Relaxed structures: I41/amd TiO2(112) on Fm-3m KH(110)

3 cells of TiO2(112) on 4 of KH(110), with [11-1] along [001]; the film is strained by +3.0% and −1.0% in the plane and −1.0% along its normal. The learned potential PET-MAD placed the film on the substrate, for up to three pairs of terminations. DFT then relaxed up to 6 Å on each side of the interface, with the rest of the substrate held and the rest of the film rigid, and the same atoms of each slab alone.

The interface (40 H, 40 K, 96 O and 48 Ti atoms), relaxed in r2SCAN+rVV10:
224
Lattice="0 5.6235 0 -15.9056 0 0 0 0 51.2" pbc="T T F"
K -13.916 2.812 6.745
K -9.94 2.812 6.745
K -5.963 2.812 6.745
K -1.987 2.812 6.745
H -13.913 0.001 6.878
H -9.937 0.001 6.878
H -5.96 0.001 6.878
H -1.984 0.001 6.878
H -11.935 2.812 8.617
H -7.959 2.812 8.617
H -3.983 2.812 8.617
H -0.006 2.812 8.617
K -15.895 0.006 8.707
K -11.919 0.006 8.707
K -7.943 0.006 8.707
K -3.966 0.006 8.707
H -13.917 0 10.739
H -9.941 0 10.739
H -5.964 0 10.739
H -1.988 0 10.739
K -13.932 2.811 10.681
K -9.955 2.811 10.681
K -5.979 2.811 10.681
K -2.002 2.811 10.681
K -11.929 0 12.671
K -7.953 0 12.671
K -3.976 0 12.671
K 0 0 12.671
H -11.929 2.812 12.671
H -7.953 2.812 12.671
H -3.976 2.812 12.671
H 0 2.812 12.671
H -13.917 0 14.659
H -9.941 0 14.659
H -5.965 0 14.659
H -1.988 0 14.659
K -13.917 2.812 14.659
K -9.941 2.812 14.659
K -5.965 2.812 14.659
K -1.988 2.812 14.659
K -11.929 0 16.647
K -7.953 0 16.647
K -3.976 0 16.647
K 0 0 16.647
H -11.929 2.812 16.647
H -7.953 2.812 16.647
H -3.976 2.812 16.647
H 0 2.812 16.647
H -13.917 0 18.635
H -9.941 0 18.635
H -5.965 0 18.635
H -1.988 0 18.635
K -13.917 2.812 18.635
K -9.941 2.812 18.635
K -5.965 2.812 18.635
K -1.988 2.812 18.635
H -3.897 2.809 20.44
H -8.045 2.814 20.473
K -3.947 5.619 20.529
K -8.025 0.003 20.552
K -12.059 0.018 20.81
H -15.822 2.803 20.772
H -12 2.83 20.826
K -15.763 5.613 20.779
H -6 0.021 22.279
K -5.945 2.826 22.266
K -2.027 2.781 22.423
K -9.91 2.834 22.598
H -1.854 5.589 22.715
H -10.151 0.03 22.776
H -13.959 0.024 23.182
K -13.973 2.827 23.673
H -3.996 2.806 23.93
H -7.794 2.888 23.937
K -4.217 5.606 24.208
K -7.878 0.027 24.265
K -0.512 0.032 25.073
K -11.607 5.587 25.149
H -11.017 2.39 26.04
H -0.331 2.48 26.054
O -14.532 4.218 26.221
O -9.5 4.344 26.309
O -13.788 1.395 26.441
O -3.398 1.294 26.473
O -8.491 1.44 26.506
O -4.577 4.256 26.535
Ti -9.669 2.648 27.223
Ti -14.905 2.594 27.264
Ti -4.395 2.666 27.437
Ti -14.005 5.428 27.527
Ti -8.743 5.496 27.539
Ti -3.53 5.464 27.573
O -15.35 0.753 28.229
O -10.004 0.842 28.325
O -3.203 3.503 28.426
O -4.613 0.815 28.543
O -13.961 3.678 28.534
O -8.641 3.675 28.503
O -12.486 0.049 28.625
O -5.952 2.85 28.643
O -7.187 0.047 28.662
O -11.235 2.911 28.68
O -0.571 2.869 28.704
O -1.934 5.621 28.664
Ti -11.283 1.208 29.71
Ti -0.682 1.196 29.673
Ti -7.211 3.948 29.654
Ti -1.798 3.949 29.707
Ti -12.461 3.954 29.669
Ti -6.023 1.149 29.77
O -12.593 2.186 30.621
O -7.301 2.197 30.627
O -1.985 2.155 30.619
O -11.188 5.048 30.626
O -5.898 5.015 30.646
O -0.557 5.006 30.618
O -15.227 1.466 31.01
O -9.928 1.488 31.038
O -4.672 1.492 31.103
O -13.795 4.292 31.122
O -8.505 4.295 31.098
O -3.208 4.273 31.062
Ti -13.907 2.526 31.998
Ti -8.605 2.526 31.998
Ti -3.303 2.526 31.998
Ti -15.17 5.339 32.001
Ti -9.868 5.339 32.001
Ti -4.566 5.339 32.001
O -13.843 0.762 32.943
O -8.541 0.762 32.943
O -3.239 0.762 32.943
O -15.233 3.573 32.941
O -9.932 3.573 32.941
O -4.63 3.573 32.941
O -11.195 0.018 33.367
O -5.893 0.018 33.367
O -0.592 0.018 33.367
O -12.581 2.832 33.368
O -7.279 2.832 33.368
O -1.977 2.832 33.368
Ti -12.519 1.067 34.312
Ti -7.217 1.067 34.312
Ti -1.915 1.067 34.312
Ti -11.256 3.878 34.309
Ti -5.954 3.878 34.309
Ti -0.652 3.878 34.309
O -11.192 2.114 35.254
O -5.89 2.114 35.254
O -0.589 2.114 35.254
O -12.583 4.925 35.252
O -7.281 4.925 35.252
O -1.979 4.925 35.252
O -13.846 1.37 35.677
O -8.544 1.37 35.677
O -3.242 1.37 35.677
O -15.232 4.183 35.679
O -9.93 4.183 35.679
O -4.628 4.183 35.679
Ti -15.17 2.419 36.622
Ti -9.868 2.419 36.622
Ti -4.566 2.419 36.622
Ti -13.907 5.229 36.619
Ti -8.605 5.229 36.619
Ti -3.303 5.229 36.619
O -15.233 0.653 37.562
O -9.932 0.653 37.562
O -4.63 0.653 37.562
O -13.843 3.466 37.564
O -8.541 3.466 37.564
O -3.239 3.466 37.564
O -11.195 2.722 37.987
O -5.893 2.722 37.987
O -0.592 2.722 37.987
O -12.581 5.535 37.989
O -7.279 5.535 37.989
O -1.977 5.535 37.989
Ti -11.256 0.958 38.93
Ti -5.954 0.958 38.93
Ti -0.652 0.958 38.93
Ti -12.519 3.771 38.933
Ti -7.217 3.771 38.933
Ti -1.915 3.771 38.933
O -12.6 2.023 39.864
O -7.299 2.023 39.864
O -1.997 2.023 39.864
O -11.173 4.834 39.865
O -5.871 4.834 39.865
O -0.569 4.834 39.865
O -15.244 1.296 40.284
O -9.942 1.296 40.284
O -4.64 1.296 40.284
O -13.832 4.109 40.284
O -8.53 4.109 40.284
O -3.228 4.109 40.284
Ti -13.992 2.337 41.219
Ti -8.69 2.337 41.219
Ti -3.389 2.337 41.219
Ti -15.086 5.149 41.219
Ti -9.784 5.149 41.219
Ti -4.482 5.149 41.219
O -13.812 0.626 42.197
O -8.51 0.626 42.197
O -3.208 0.626 42.197
O -15.262 3.437 42.195
O -9.961 3.437 42.195
O -4.659 3.437 42.195
O -12.678 2.771 42.535
O -7.376 2.771 42.535
O -2.074 2.771 42.535
O -11.094 5.582 42.538
O -5.792 5.582 42.538
O -0.49 5.582 42.538
Ti -12.297 0.846 43.488
Ti -6.995 0.846 43.488
Ti -1.694 0.846 43.488
Ti -11.479 3.657 43.489
Ti -6.177 3.657 43.489
Ti -0.875 3.657 43.489
O -11.286 2.129 44.454
O -5.984 2.129 44.454
O -0.682 2.129 44.454
O -12.492 4.941 44.451
O -7.19 4.941 44.451
O -1.888 4.941 44.451

The strained slab of I41/amd TiO2(112) alone (96 O and 48 Ti atoms), relaxed in r2SCAN+rVV10:
144
Lattice="0 5.6235 0 -15.9056 0 0 0 0 32" pbc="T T F"
O -13.964 1.403 7.005
O -8.663 1.402 7.005
O -3.36 1.403 7.005
O -15.134 4.215 7.006
O -9.834 4.215 7.007
O -4.531 4.215 7.006
Ti -14.978 2.68 7.961
Ti -9.676 2.679 7.961
Ti -4.374 2.68 7.962
Ti -14.118 5.492 7.961
Ti -8.817 5.491 7.961
Ti -3.515 5.491 7.961
O -15.3 0.732 8.953
O -9.999 0.731 8.953
O -4.697 0.731 8.953
O -13.794 3.543 8.952
O -8.491 3.543 8.951
O -3.19 3.543 8.951
O -12.592 0.058 9.235
O -7.291 0.059 9.235
O -1.989 0.059 9.235
O -11.201 2.87 9.236
O -5.899 2.87 9.236
O -0.598 2.87 9.236
Ti -11.332 1.176 10.239
Ti -6.03 1.177 10.238
Ti -0.728 1.177 10.238
Ti -12.463 3.989 10.24
Ti -7.161 3.989 10.24
Ti -1.859 3.989 10.24
O -12.594 2.208 11.18
O -7.292 2.209 11.18
O -1.99 2.209 11.18
O -11.201 5.021 11.18
O -5.899 5.021 11.18
O -0.596 5.021 11.179
O -15.26 1.486 11.598
O -9.958 1.486 11.598
O -4.657 1.486 11.598
O -13.836 4.297 11.598
O -8.535 4.297 11.597
O -3.232 4.297 11.597
Ti -13.917 2.541 12.533
Ti -8.615 2.541 12.533
Ti -3.313 2.541 12.533
Ti -15.18 5.355 12.536
Ti -9.879 5.355 12.536
Ti -4.577 5.355 12.536
O -13.853 0.778 13.478
O -8.551 0.778 13.478
O -3.25 0.778 13.478
O -15.244 3.589 13.476
O -9.942 3.589 13.476
O -4.64 3.589 13.476
O -11.205 0.034 13.901
O -5.903 0.034 13.901
O -0.602 0.034 13.901
O -12.591 2.847 13.903
O -7.289 2.847 13.903
O -1.988 2.847 13.903
Ti -12.53 1.083 14.847
Ti -7.228 1.083 14.847
Ti -1.926 1.083 14.847
Ti -11.266 3.893 14.844
Ti -5.964 3.893 14.844
Ti -0.662 3.893 14.844
O -11.202 2.129 15.789
O -5.9 2.129 15.789
O -0.599 2.129 15.789
O -12.593 4.941 15.787
O -7.291 4.941 15.787
O -1.989 4.941 15.787
O -13.856 1.386 16.212
O -8.555 1.386 16.212
O -3.253 1.386 16.212
O -15.242 4.199 16.213
O -9.94 4.199 16.213
O -4.638 4.199 16.213
Ti -15.18 2.435 17.157
Ti -9.879 2.435 17.157
Ti -4.577 2.435 17.157
Ti -13.917 5.245 17.154
Ti -8.615 5.245 17.154
Ti -3.313 5.245 17.154
O -15.244 0.669 18.097
O -9.942 0.669 18.097
O -4.64 0.669 18.097
O -13.853 3.481 18.099
O -8.551 3.481 18.099
O -3.25 3.481 18.099
O -11.205 2.738 18.522
O -5.903 2.738 18.522
O -0.602 2.738 18.522
O -12.591 5.551 18.524
O -7.289 5.551 18.524
O -1.988 5.551 18.524
Ti -11.266 0.973 19.465
Ti -5.964 0.973 19.465
Ti -0.662 0.973 19.465
Ti -12.53 3.787 19.468
Ti -7.228 3.787 19.468
Ti -1.926 3.787 19.468
O -12.611 2.039 20.398
O -7.309 2.039 20.398
O -2.007 2.039 20.398
O -11.183 4.85 20.4
O -5.881 4.85 20.4
O -0.579 4.85 20.4
O -15.254 1.312 20.819
O -9.952 1.312 20.819
O -4.651 1.312 20.819
O -13.842 4.124 20.819
O -8.54 4.124 20.819
O -3.238 4.124 20.819
Ti -14.002 2.352 21.753
Ti -8.701 2.352 21.753
Ti -3.399 2.352 21.753
Ti -15.096 5.165 21.753
Ti -9.794 5.165 21.753
Ti -4.492 5.165 21.753
O -13.822 0.642 22.732
O -8.521 0.642 22.732
O -3.219 0.642 22.732
O -15.273 3.453 22.73
O -9.971 3.453 22.73
O -4.669 3.453 22.73
O -12.688 2.786 23.07
O -7.386 2.786 23.07
O -2.084 2.786 23.07
O -11.104 5.598 23.073
O -5.802 5.598 23.073
O -0.5 5.598 23.073
Ti -12.307 0.862 24.023
Ti -7.006 0.862 24.023
Ti -1.704 0.862 24.023
Ti -11.489 3.673 24.023
Ti -6.187 3.673 24.023
Ti -0.886 3.673 24.023
O -11.296 2.145 24.988
O -5.994 2.145 24.988
O -0.692 2.145 24.988
O -12.502 4.956 24.986
O -7.2 4.956 24.986
O -1.899 4.956 24.986
